Relaxed structures from a DFT study of an adlayer of vtms on Al-terminated θ-CuAl2(001)

They can include metastable forms and reference structures, such as a clean host or a free molecule. Learned potentials proposed many of the starting structures, and made any amorphous part.

A slab (Al80C30Cu30H72Si6), relaxed in rev-vdW-DF2 with the first 60 atoms held:
218
Lattice="13.5152 0 0 0 13.5152 0 0 0 27.5" pbc="T T F"
Al 2.275 0.068 6
Al 5.474 0.428 6
Al 13.447 2.275 6
Al 3.131 2.635 6
Al 7.681 2.771 6
Al 10.88 3.131 6
Al 5.338 4.978 6
Al 8.537 5.338 6
Al 13.087 5.474 6
Al 2.771 5.834 6
Al 10.744 7.681 6
Al 0.428 8.041 6
Al 4.978 8.177 6
Al 8.177 8.537 6
Al 2.635 10.384 6
Al 5.834 10.744 6
Al 10.384 10.88 6
Al 0.068 11.24 6
Al 8.041 13.087 6
Al 11.24 13.447 6
Cu 0 0 7.218
Cu 9.461 1.352 7.218
Cu 5.406 2.703 7.218
Cu 1.352 4.055 7.218
Cu 10.812 5.406 7.218
Cu 6.758 6.758 7.218
Cu 2.703 8.109 7.218
Cu 12.164 9.461 7.218
Cu 8.109 10.812 7.218
Cu 4.055 12.164 7.218
Al 3.987 0.924 8.435
Al 7.186 1.284 8.435
Al 11.736 1.419 8.435
Al 1.419 1.779 8.435
Al 9.393 3.627 8.435
Al 12.591 3.987 8.435
Al 3.627 4.122 8.435
Al 6.826 4.482 8.435
Al 1.284 6.33 8.435
Al 4.482 6.69 8.435
Al 9.033 6.826 8.435
Al 12.232 7.186 8.435
Al 6.69 9.033 8.435
Al 9.889 9.393 8.435
Al 0.924 9.529 8.435
Al 4.122 9.889 8.435
Al 12.096 11.736 8.435
Al 1.779 12.096 8.435
Al 6.33 12.232 8.435
Al 9.529 12.591 8.435
Cu 0 0 9.653
Cu 9.461 1.352 9.653
Cu 5.406 2.703 9.653
Cu 1.352 4.055 9.653
Cu 10.812 5.406 9.653
Cu 6.758 6.758 9.653
Cu 2.703 8.109 9.653
Cu 12.164 9.461 9.653
Cu 8.109 10.812 9.653
Cu 4.055 12.164 9.653
Al 0.403 7.971 10.742
Al 2.579 10.398 10.743
Al 2.31 0.123 10.781
Al 13.457 2.275 10.841
Al 3.154 2.644 10.823
Al 7.689 2.79 10.792
Al 10.954 3.132 10.798
Al 5.306 4.987 10.823
Al 8.55 5.376 10.839
Al 2.817 5.811 10.813
Al 10.726 7.689 10.82
Al 4.993 8.174 10.794
Al 8.227 8.51 10.799
Al 5.836 10.735 10.775
Al 10.421 10.919 10.832
Al 0.029 11.255 10.811
Al 5.521 0.423 10.887
Al 13.054 5.401 10.867
Al 8.033 13.118 10.873
Al 11.267 13.45 10.867
Cu 9.507 1.37 12.094
Cu 1.329 4.055 12.127
Cu 6.761 6.769 12.096
Cu 2.763 8.107 12.094
Cu 12.168 9.506 12.093
Cu 8.168 10.805 12.061
Cu 4.109 12.226 12.127
Cu 0.016 13.501 12.122
Cu 5.382 2.623 12.188
Cu 10.812 5.458 12.208
Al 1.663 1.737 12.929
Al 11.849 1.616 13.043
Al 9.376 3.638 13.005
Al 3.657 4.201 13.044
Al 6.833 4.459 13.012
Al 1.283 6.424 12.988
Al 12.311 7.272 13.046
Al 6.656 9.136 12.975
Al 9.858 9.262 13
Al 0.959 9.476 13.018
Al 4.157 9.96 13.016
Al 1.843 11.972 12.95
Al 9.713 12.542 12.984
Al 6.448 12.184 13.099
Al 7.368 1.743 13.399
Al 4.69 7.268 13.408
Al 4.304 0.743 13.518
Al 12.758 11.559 13.525
Al 12.866 4.648 13.588
Al 8.781 6.29 13.561
C 2.309 1.272 14.833
H 8.679 0.531 14.944
C 12.292 2.262 14.925
C 3.727 5.004 14.899
H 7.558 7.88 14.947
C 9.608 8.631 14.907
C 10.388 12.357 14.871
H 1.567 0.477 15.037
H 11.281 10.379 14.972
C 6.819 12.939 14.951
C 7.604 0.742 15.107
H 13.271 1.794 15.124
H 2.66 5.206 15.128
C 4.574 6.279 15.132
C 11.591 11.429 15.138
C 8.585 7.503 15.171
H 10.629 13.382 15.207
H 1.926 2.194 15.296
C 12.339 3.766 15.3
H 5.628 5.998 15.314
H 10.608 8.319 15.267
C 3.711 0.898 15.404
H 11.296 4.146 15.363
H 2.372 8.856 15.405
H 5.828 13.04 15.407
H 9.351 9.549 15.476
H 3.128 11.148 15.534
H 9.505 12.045 15.464
H 7.319 12.098 15.477
H 11.584 1.704 15.57
H 4.028 4.194 15.593
H 1.603 7.265 15.612
H 4.196 1.821 15.763
H 8.85 3.646 15.774
H 1.576 11.933 15.907
C 2.26 8.004 16.096
H 4.796 9.619 16.081
C 2.573 11.702 16.311
H 10.008 2.427 16.363
H 13.046 6.627 16.509
H 0.505 9.952 16.454
C 9.051 2.923 16.581
H 5.72 3.163 16.628
H 2.047 3.747 16.618
H 7.297 4.885 16.594
Si 3.949 7.332 16.558
H 6.115 8.61 16.682
Si 7.706 1.623 16.77
H 10.64 5.656 16.809
C 5.05 8.838 16.814
H 0.042 13.473 16.799
Si 3.563 13.196 16.863
Si 13.098 4.133 17.006
Si 8.559 7.02 16.997
H 1.734 8.36 16.991
Si 12.081 11.434 16.951
H 5.662 11.731 17.04
H 1.241 2.26 17.186
H 2.432 11.019 17.162
C 1.264 3.35 17.279
C 13.393 5.973 17.322
H 12.714 9.067 17.261
C 13.272 10.018 17.251
H 11.942 0.345 17.418
C 6.132 2.466 17.374
C 7.314 5.667 17.361
H 0.956 6.137 17.446
H 6.301 6.075 17.444
H 10.981 7.303 17.383
H 9.181 3.491 17.513
C 10.277 6.462 17.461
C 12.752 13.115 17.457
H 5.343 1.757 17.651
H 8.059 9.443 17.65
C 5.095 12.427 17.668
H 4.923 9.268 17.819
H 9.687 11.622 17.763
H 9.441 0.36 18.024
H 3.37 5.347 17.994
H 10.352 9.989 17.965
C 10.589 11.059 18.033
C 8.354 0.492 18.139
H 5.788 13.166 18.084
H 1.654 0.668 18.233
H 12.902 6.3 18.249
C 3.755 6.362 18.174
C 8.148 8.471 18.157
H 0.289 10.101 18.213
H 7.897 13.008 18.154
H 11.888 2.336 18.291
H 6.371 3.056 18.273
H 1.565 3.581 18.315
H 7.551 5.188 18.325
C 2.719 0.455 18.369
C 12.047 3.418 18.407
H 11.065 3.897 18.505
H 10.309 6.105 18.502
H 4.697 11.848 18.519
H 13.131 13.095 18.49
H 3.211 1.389 18.681
H 4.698 6.264 18.731
H 7.201 8.288 18.685
H 3.037 6.88 18.831
H 8.934 8.573 18.92
H 8.183 0.952 19.127
H 10.812 11.282 19.09
H 2.806 13.254 19.203
H 12.591 3.569 19.354

A slab (Al80C30Cu30H72Si6), relaxed in rev-vdW-DF2 with the first 60 atoms held:
218
Lattice="13.5152 0 0 0 13.5152 0 0 0 27.5" pbc="T T F"
Al 2.275 0.068 6
Al 5.474 0.428 6
Al 13.447 2.275 6
Al 3.131 2.635 6
Al 7.681 2.771 6
Al 10.88 3.131 6
Al 5.338 4.978 6
Al 8.537 5.338 6
Al 13.087 5.474 6
Al 2.771 5.834 6
Al 10.744 7.681 6
Al 0.428 8.041 6
Al 4.978 8.177 6
Al 8.177 8.537 6
Al 2.635 10.384 6
Al 5.834 10.744 6
Al 10.384 10.88 6
Al 0.068 11.24 6
Al 8.041 13.087 6
Al 11.24 13.447 6
Cu 0 0 7.218
Cu 9.461 1.352 7.218
Cu 5.406 2.703 7.218
Cu 1.352 4.055 7.218
Cu 10.812 5.406 7.218
Cu 6.758 6.758 7.218
Cu 2.703 8.109 7.218
Cu 12.164 9.461 7.218
Cu 8.109 10.812 7.218
Cu 4.055 12.164 7.218
Al 3.987 0.924 8.435
Al 7.186 1.284 8.435
Al 11.736 1.419 8.435
Al 1.419 1.779 8.435
Al 9.393 3.627 8.435
Al 12.591 3.987 8.435
Al 3.627 4.122 8.435
Al 6.826 4.482 8.435
Al 1.284 6.33 8.435
Al 4.482 6.69 8.435
Al 9.033 6.826 8.435
Al 12.232 7.186 8.435
Al 6.69 9.033 8.435
Al 9.889 9.393 8.435
Al 0.924 9.529 8.435
Al 4.122 9.889 8.435
Al 12.096 11.736 8.435
Al 1.779 12.096 8.435
Al 6.33 12.232 8.435
Al 9.529 12.591 8.435
Cu 0 0 9.653
Cu 9.461 1.352 9.653
Cu 5.406 2.703 9.653
Cu 1.352 4.055 9.653
Cu 10.812 5.406 9.653
Cu 6.758 6.758 9.653
Cu 2.703 8.109 9.653
Cu 12.164 9.461 9.653
Cu 8.109 10.812 9.653
Cu 4.055 12.164 9.653
Al 10.433 10.985 10.739
Al 2.31 0.137 10.809
Al 7.68 2.746 10.818
Al 10.958 3.13 10.808
Al 5.33 4.999 10.83
Al 8.529 5.317 10.776
Al 13.083 5.43 10.825
Al 2.826 5.822 10.802
Al 10.689 7.693 10.784
Al 0.421 7.999 10.755
Al 4.989 8.176 10.833
Al 2.614 10.38 10.773
Al 5.839 10.713 10.804
Al 0.049 11.25 10.825
Al 8.035 13.128 10.844
Al 5.517 0.428 10.851
Al 13.466 2.278 10.863
Al 3.163 2.646 10.881
Al 8.137 8.542 10.857
Al 11.279 13.49 10.855
Cu 8.15 10.847 12.046
Cu 9.488 1.383 12.095
Cu 1.355 4.074 12.111
Cu 6.735 6.817 12.128
Cu 2.768 8.1 12.115
Cu 12.155 9.526 12.116
Cu 4.107 12.205 12.097
Cu 5.43 2.658 12.18
Cu 10.854 5.45 12.154
Cu 0.012 13.484 12.153
Al 9.863 9.356 12.88
Al 9.75 12.545 12.942
Al 11.814 1.578 13.048
Al 1.57 1.77 13.002
Al 9.403 3.704 12.998
Al 3.716 4.288 13.002
Al 6.913 4.553 13.023
Al 1.287 6.419 13.007
Al 12.324 7.256 12.996
Al 0.969 9.475 13.046
Al 4.208 9.958 13.033
Al 1.849 11.973 12.959
Al 6.473 12.309 13.04
Al 9.004 6.815 13.139
Al 6.75 9.177 13.242
Al 4.318 0.759 13.394
Al 7.423 1.899 13.491
Al 12.864 4.562 13.521
Al 4.684 7.328 13.506
Al 12.749 11.537 13.597
C 9.061 8.259 14.758
C 10.398 12.377 14.839
C 2.326 1.609 14.893
C 12.159 2.225 14.946
C 3.768 5.065 14.872
H 9.841 9.052 14.924
C 6.775 13.057 14.915
C 7.656 8.844 14.987
H 8.651 0.61 15.096
H 2.703 5.309 15.053
H 11.278 10.397 15.107
C 7.572 0.838 15.169
H 13.071 1.68 15.244
H 2.354 2.665 15.209
C 4.654 6.291 15.22
C 11.582 11.461 15.239
H 10.625 13.412 15.154
C 3.66 0.879 15.259
C 12.298 3.735 15.269
H 11.272 4.161 15.326
H 5.709 5.959 15.3
H 5.771 13.151 15.341
H 1.459 1.162 15.411
H 9.474 12.097 15.384
H 7.235 12.193 15.438
H 11.34 1.774 15.538
H 3.99 4.208 15.539
H 7.034 8.119 15.535
H 2.049 11.2 15.522
H 11.684 6.3 15.561
H 7.696 9.763 15.6
H 4.339 1.607 15.739
H 8.823 4.965 15.654
H 4.801 11.077 15.834
H 0.977 12.6 15.779
H 1.933 7.852 15.9
H 11.855 8.032 15.928
H 0.32 6.417 16.048
H 6.288 3.742 16.107
H 3.107 9.175 16.053
C 1.826 12.04 16.198
C 11.386 7.09 16.264
Si 9.538 7.293 16.34
C 8.572 5.692 16.441
H 7.492 5.896 16.367
H 9.598 2.924 16.47
C 2.713 8.273 16.55
Si 3.382 13.035 16.556
H 1.647 5.447 16.702
C 4.63 11.63 16.775
Si 7.458 1.647 16.871
C 0.603 5.739 16.862
Si 4.156 7.097 16.859
C 6.245 3.09 16.994
Si 13.078 4.173 16.957
H 0.052 9.749 17.034
H 1.696 2.835 17.135
H 5.204 2.756 17.119
H 5.796 9.022 17.093
H 1.491 11.587 17.144
Si 11.828 11.575 17.113
H 11.814 6.854 17.246
H 5.605 11.906 17.19
H 12.039 0.539 17.276
C 9.184 2.284 17.264
H 9.876 1.44 17.41
H 8.74 5.208 17.415
H 9.372 10.934 17.383
H 2.234 8.591 17.491
H 4.154 10.928 17.481
H 0.102 13.309 17.619
H 0.307 1.896 17.739
C 0.743 2.9 17.674
C 5.497 8.14 17.674
H 3.322 4.858 17.781
H 0.572 6.312 17.803
C 12.83 10.108 17.768
C 12.537 13.196 17.754
H 6.491 3.709 17.872
H 6.392 7.541 17.896
C 9.164 8.251 17.916
H 8.227 8.821 17.894
C 10.1 11.582 17.891
H 9.703 12.607 17.866
H 10.862 4.886 18.008
H 12.181 9.259 18.028
H 9.18 2.871 18.195
C 3.8 5.769 18.165
H 9.979 8.941 18.164
H 7.57 13.004 18.172
H 5.956 0.218 18.316
C 3.168 0.323 18.255
C 7.028 0.442 18.26
H 2.204 0.841 18.343
C 11.764 4.34 18.311
H 3.952 1.062 18.475
H 4.756 5.468 18.623
H 5.102 8.5 18.64
H 0.971 3.227 18.704
H 11.449 3.343 18.654
H 9.09 7.521 18.739
H 13.379 10.39 18.682
H 12.326 13.26 18.835
H 10.144 11.276 18.949
H 3.16 6.172 18.967
H 3.207 13.064 19.039
H 7.316 0.898 19.223
H 12.207 4.862 19.175

A slab (Al80C30Cu30H72Si6), relaxed in rev-vdW-DF2 with the first 60 atoms held:
218
Lattice="13.5152 0 0 0 13.5152 0 0 0 27.5" pbc="T T F"
Al 2.275 0.068 6
Al 5.474 0.428 6
Al 13.447 2.275 6
Al 3.131 2.635 6
Al 7.681 2.771 6
Al 10.88 3.131 6
Al 5.338 4.978 6
Al 8.537 5.338 6
Al 13.087 5.474 6
Al 2.771 5.834 6
Al 10.744 7.681 6
Al 0.428 8.041 6
Al 4.978 8.177 6
Al 8.177 8.537 6
Al 2.635 10.384 6
Al 5.834 10.744 6
Al 10.384 10.88 6
Al 0.068 11.24 6
Al 8.041 13.087 6
Al 11.24 13.447 6
Cu 0 0 7.218
Cu 9.461 1.352 7.218
Cu 5.406 2.703 7.218
Cu 1.352 4.055 7.218
Cu 10.812 5.406 7.218
Cu 6.758 6.758 7.218
Cu 2.703 8.109 7.218
Cu 12.164 9.461 7.218
Cu 8.109 10.812 7.218
Cu 4.055 12.164 7.218
Al 3.987 0.924 8.435
Al 7.186 1.284 8.435
Al 11.736 1.419 8.435
Al 1.419 1.779 8.435
Al 9.393 3.627 8.435
Al 12.591 3.987 8.435
Al 3.627 4.122 8.435
Al 6.826 4.482 8.435
Al 1.284 6.33 8.435
Al 4.482 6.69 8.435
Al 9.033 6.826 8.435
Al 12.232 7.186 8.435
Al 6.69 9.033 8.435
Al 9.889 9.393 8.435
Al 0.924 9.529 8.435
Al 4.122 9.889 8.435
Al 12.096 11.736 8.435
Al 1.779 12.096 8.435
Al 6.33 12.232 8.435
Al 9.529 12.591 8.435
Cu 0 0 9.653
Cu 9.461 1.352 9.653
Cu 5.406 2.703 9.653
Cu 1.352 4.055 9.653
Cu 10.812 5.406 9.653
Cu 6.758 6.758 9.653
Cu 2.703 8.109 9.653
Cu 12.164 9.461 9.653
Cu 8.109 10.812 9.653
Cu 4.055 12.164 9.653
Al 2.579 10.387 10.744
Al 2.309 0.132 10.794
Al 13.446 2.279 10.84
Al 7.692 2.789 10.805
Al 10.944 3.132 10.812
Al 5.317 4.993 10.818
Al 2.818 5.816 10.807
Al 10.726 7.692 10.832
Al 0.408 7.986 10.757
Al 4.99 8.152 10.821
Al 8.224 8.515 10.798
Al 5.827 10.712 10.765
Al 10.423 10.93 10.804
Al 0.03 11.25 10.818
Al 11.263 13.457 10.848
Al 5.522 0.423 10.861
Al 3.157 2.647 10.856
Al 8.556 5.378 10.85
Al 13.061 5.416 10.854
Al 8.032 13.123 10.856
Cu 8.15 10.831 12.041
Cu 9.483 1.367 12.097
Cu 1.339 4.067 12.105
Cu 6.774 6.781 12.118
Cu 2.777 8.091 12.119
Cu 12.169 9.517 12.107
Cu 4.099 12.191 12.09
Cu 0.005 13.481 12.133
Cu 5.407 2.638 12.178
Cu 10.827 5.444 12.201
Al 1.582 1.754 12.945
Al 1.838 11.97 12.942
Al 11.819 1.573 13.038
Al 9.388 3.64 13.037
Al 3.684 4.245 13.019
Al 6.85 4.48 13.024
Al 1.283 6.415 13.003
Al 6.658 9.157 12.982
Al 9.851 9.323 12.96
Al 0.965 9.471 13.04
Al 4.137 9.962 13.045
Al 6.437 12.22 13.049
Al 9.744 12.531 12.956
Al 12.315 7.256 13.05
Al 4.271 0.741 13.385
Al 7.377 1.773 13.451
Al 4.722 7.303 13.489
Al 12.875 4.584 13.557
Al 8.837 6.33 13.554
Al 12.745 11.554 13.585
C 2.347 1.57 14.825
C 12.175 2.197 14.94
C 3.717 5.023 14.886
C 9.584 8.758 14.86
C 10.408 12.387 14.853
C 6.744 12.951 14.913
H 8.604 0.528 15.074
H 2.35 2.624 15.14
H 2.651 5.265 15.075
H 7.622 7.817 15.096
C 7.522 0.744 15.151
H 13.079 1.629 15.224
C 4.605 6.257 15.187
C 8.695 7.532 15.176
H 10.609 8.573 15.23
H 11.349 10.461 15.163
C 11.634 11.529 15.249
H 10.58 13.435 15.159
C 3.662 0.849 15.257
H 1.459 1.114 15.298
C 12.346 3.699 15.278
H 5.654 5.927 15.34
H 5.739 13.039 15.336
H 11.326 4.138 15.363
H 9.224 9.664 15.388
H 7.218 12.095 15.437
H 9.502 12.061 15.403
H 11.352 1.757 15.533
H 1.979 11.26 15.468
H 3.952 4.189 15.577
H 4.333 1.59 15.719
H 1.802 7.811 15.797
H 2.936 9.18 15.797
H 4.713 11.034 15.78
H 0.928 12.66 15.792
C 1.774 12.075 16.179
H 6.079 3.557 16.284
H 13.324 6.545 16.336
H 9.473 2.892 16.422
H 11.141 5.897 16.414
C 2.598 8.303 16.375
H 5.856 8.969 16.517
H 1.376 5.768 16.598
Si 3.357 13.015 16.554
H 8.239 4.694 16.715
Si 4.084 7.198 16.737
C 4.552 11.566 16.733
H 11.419 7.593 16.85
Si 7.417 1.498 16.878
H 0.024 9.72 16.943
H 2.021 3.22 16.991
Si 13.145 4.089 16.965
C 0.346 5.831 16.972
Si 9.01 7.037 16.965
C 6.106 2.836 17.116
C 10.838 6.695 17.104
H 1.444 11.586 17.107
Si 11.916 11.645 17.12
C 9.128 2.203 17.21
H 5.1 2.412 17.236
H 5.532 11.789 17.168
H 12.195 0.608 17.284
H 9.858 1.379 17.271
H 0.846 1.926 17.338
C 5.473 8.315 17.316
H 2.149 8.673 17.311
C 8.029 5.509 17.422
H 6.946 5.689 17.396
H 4.041 10.863 17.411
C 1.066 2.99 17.482
H 9.508 10.924 17.457
H 6.304 7.71 17.693
C 12.866 10.121 17.715
H 8.048 9.24 17.826
H 0.206 13.347 17.76
C 12.631 13.255 17.802
H 3.069 5.175 17.893
C 10.209 11.629 17.925
H 9.762 12.632 17.878
H 6.326 3.399 18.036
H 0.396 6.252 17.989
H 12.159 9.322 17.987
H 7.609 12.765 18.021
H 11.128 6.404 18.123
H 5.142 8.961 18.143
C 7.109 0.207 18.225
H 9.162 2.743 18.167
H 10.916 4.195 18.207
C 3.745 6 18.158
C 8.678 8.427 18.211
C 3.204 0.248 18.284
H 6.042 0.005 18.378
H 2.313 0.878 18.398
C 11.921 3.797 18.378
H 8.285 5.154 18.433
H 4.693 5.552 18.497
H 9.63 8.867 18.541
H 4.072 0.867 18.553
H 11.827 2.717 18.57
H 1.208 3.15 18.565
H 13.471 10.337 18.61
H 12.333 13.33 18.862
H 3.302 6.532 19.015
H 10.293 11.36 18.991
H 3.138 12.947 19.022
H 8.177 8.023 19.106
H 7.509 0.589 19.18
H 12.323 4.258 19.296

A slab (Al80C35Cu30H84Si7), relaxed in rev-vdW-DF2 with the first 60 atoms held:
236
Lattice="13.5152 0 0 0 13.5152 0 0 0 27.5" pbc="T T F"
Al 2.275 0.068 6
Al 5.474 0.428 6
Al 13.447 2.275 6
Al 3.131 2.635 6
Al 7.681 2.771 6
Al 10.88 3.131 6
Al 5.338 4.978 6
Al 8.537 5.338 6
Al 13.087 5.474 6
Al 2.771 5.834 6
Al 10.744 7.681 6
Al 0.428 8.041 6
Al 4.978 8.177 6
Al 8.177 8.537 6
Al 2.635 10.384 6
Al 5.834 10.744 6
Al 10.384 10.88 6
Al 0.068 11.24 6
Al 8.041 13.087 6
Al 11.24 13.447 6
Cu 0 0 7.218
Cu 9.461 1.352 7.218
Cu 5.406 2.703 7.218
Cu 1.352 4.055 7.218
Cu 10.812 5.406 7.218
Cu 6.758 6.758 7.218
Cu 2.703 8.109 7.218
Cu 12.164 9.461 7.218
Cu 8.109 10.812 7.218
Cu 4.055 12.164 7.218
Al 3.987 0.924 8.435
Al 7.186 1.284 8.435
Al 11.736 1.419 8.435
Al 1.419 1.779 8.435
Al 9.393 3.627 8.435
Al 12.591 3.987 8.435
Al 3.627 4.122 8.435
Al 6.826 4.482 8.435
Al 1.284 6.33 8.435
Al 4.482 6.69 8.435
Al 9.033 6.826 8.435
Al 12.232 7.186 8.435
Al 6.69 9.033 8.435
Al 9.889 9.393 8.435
Al 0.924 9.529 8.435
Al 4.122 9.889 8.435
Al 12.096 11.736 8.435
Al 1.779 12.096 8.435
Al 6.33 12.232 8.435
Al 9.529 12.591 8.435
Cu 0 0 9.653
Cu 9.461 1.352 9.653
Cu 5.406 2.703 9.653
Cu 1.352 4.055 9.653
Cu 10.812 5.406 9.653
Cu 6.758 6.758 9.653
Cu 2.703 8.109 9.653
Cu 12.164 9.461 9.653
Cu 8.109 10.812 9.653
Cu 4.055 12.164 9.653
Al 2.308 0.123 10.805
Al 13.457 2.288 10.817
Al 3.139 2.631 10.811
Al 7.675 2.784 10.796
Al 10.914 3.136 10.795
Al 8.537 5.362 10.841
Al 13.079 5.468 10.826
Al 2.817 5.847 10.815
Al 0.4 8.025 10.765
Al 8.198 8.506 10.781
Al 2.628 10.38 10.811
Al 5.857 10.701 10.811
Al 10.402 10.893 10.798
Al 8.055 13.103 10.819
Al 11.242 13.441 10.838
Al 5.514 0.433 10.86
Al 5.397 4.99 10.919
Al 10.788 7.641 10.879
Al 5.005 8.15 10.874
Al 0.034 11.246 10.855
Cu 9.443 1.363 12.097
Cu 1.288 4.104 12.131
Cu 10.892 5.395 12.115
Cu 6.799 6.795 12.14
Cu 2.761 8.121 12.136
Cu 8.104 10.729 12.109
Cu 4.135 12.175 12.096
Cu 0.012 13.502 12.107
Cu 5.398 2.638 12.215
Cu 12.165 9.535 12.208
Al 11.823 1.63 12.933
Al 9.247 3.74 12.935
Al 3.613 4.225 12.928
Al 9.847 9.186 12.915
Al 9.745 12.471 12.949
Al 1.552 1.807 12.993
Al 1.067 6.543 12.983
Al 4.407 9.845 12.971
Al 1.876 11.989 12.963
Al 6.549 12.396 12.978
Al 0.955 9.514 13.082
Al 4.505 6.738 13.328
Al 6.63 4.616 13.429
Al 9.045 6.581 13.391
Al 4.301 0.7 13.467
Al 7.394 1.937 13.519
Al 12.812 4.599 13.586
Al 11.948 7.327 13.578
Al 7.251 8.768 13.632
Al 12.771 11.731 13.708
C 12.085 2.248 14.83
C 2.12 1.305 14.888
C 5.159 9.879 14.864
C 10.389 12.494 14.863
C 6.769 13.133 14.88
H 10.389 0.069 15.022
H 1.402 0.486 15.082
H 9.908 9.838 15.142
H 4.955 10.939 15.095
H 8.588 0.737 15.195
C 7.497 0.925 15.232
H 12.951 1.662 15.183
H 11.148 4.137 15.231
C 6.115 5.349 15.245
C 3.563 0.898 15.313
H 11.197 1.767 15.275
C 12.176 3.722 15.284
H 1.918 4.571 15.257
C 5.032 6.435 15.269
C 9.677 6.381 15.309
H 5.743 13.166 15.266
H 3.535 3.829 15.398
C 11.104 6.95 15.417
H 4.377 9.309 15.386
C 6.561 9.467 15.398
H 7.203 10.371 15.379
H 2.975 11.186 15.426
C 11.712 11.912 15.427
H 9.507 12.114 15.421
H 7.24 12.263 15.381
H 1.767 2.178 15.461
H 1.609 7.362 15.527
H 11.582 10.823 15.533
H 9.639 5.326 15.615
H 7.068 5.747 15.63
H 5.476 7.403 15.553
H 4.089 1.8 15.669
H 11.792 6.154 15.742
H 13.296 9.36 15.724
H 8.167 3.881 15.85
C 2.792 4.463 15.918
H 5.866 4.494 15.888
H 8.948 6.905 15.945
H 2.919 8.47 15.909
H 1.456 11.964 15.898
H 8.86 8.912 16.207
C 9.799 9.478 16.179
C 2.467 11.712 16.247
C 2.412 7.561 16.256
H 0.396 6.103 16.39
Si 3.598 6.099 16.414
H 9.561 2.97 16.462
H 5.162 3.064 16.743
C 8.527 3.267 16.686
Si 11.187 8.324 16.683
C 12.898 9.105 16.721
H 2.478 3.892 16.803
H 9.687 10.361 16.811
H 5.559 11.666 16.839
Si 3.513 13.195 16.777
Si 7.383 1.802 16.907
H 10.132 0.795 17.065
H 0.592 1.926 17.098
Si 12.686 4.032 17.109
H 2.349 10.988 17.068
H 11.761 1.489 17.159
H 1.939 7.797 17.217
H 0.074 8.383 17.169
C 0.087 5.658 17.34
Si 6.518 9.062 17.296
H 12.937 10.009 17.339
Si 11.875 12.503 17.255
C 5.129 12.48 17.425
C 11.122 0.684 17.52
C 5.751 2.53 17.496
H 6.654 6.529 17.517
H 0.731 13.251 17.46
H 8.539 3.901 17.585
H 5.906 13.238 17.553
H 4.241 10.102 17.691
H 7.769 11.241 17.691
C 0.284 2.685 17.826
H 8.247 7.278 17.76
H 4.124 8.345 17.758
H 12.968 6.382 17.864
C 7.17 7.405 17.924
H 5.101 1.783 17.958
H 10.488 4.891 17.982
H 0.986 5.507 17.955
C 4.767 9.192 17.995
C 0.055 12.613 18.032
H 1.194 3.142 18.242
C 4.029 5.791 18.234
H 0.544 11.643 18.191
H 8.418 13.342 18.175
H 2.109 1.207 18.32
H 6.02 3.256 18.283
C 11.236 4.159 18.311
H 4.57 4.84 18.336
C 7.497 10.355 18.281
C 2.898 0.457 18.395
C 7.944 0.787 18.42
H 4.906 12.087 18.431
H 10.728 3.204 18.491
H 10.223 6.843 18.5
C 10.804 7.773 18.462
H 9.835 11.559 18.461
H 10.999 0.815 18.607
H 13.293 2.163 18.65
C 10.925 11.501 18.555
H 4.62 6.57 18.726
H 8.419 9.918 18.688
H 11.211 10.448 18.651
H 3.084 5.686 18.795
H 3.748 0.918 18.921
H 8.672 1.375 18.999
H 7.016 7.409 19.018
H 11.722 7.612 19.047
H 10.216 8.541 18.988
H 13.434 13.082 19.02
H 2.532 13.16 19.043
H 7.094 0.574 19.085
H 4.875 9.219 19.093
H 6.895 10.707 19.133
H 11.651 4.511 19.271
H 11.182 11.993 19.509
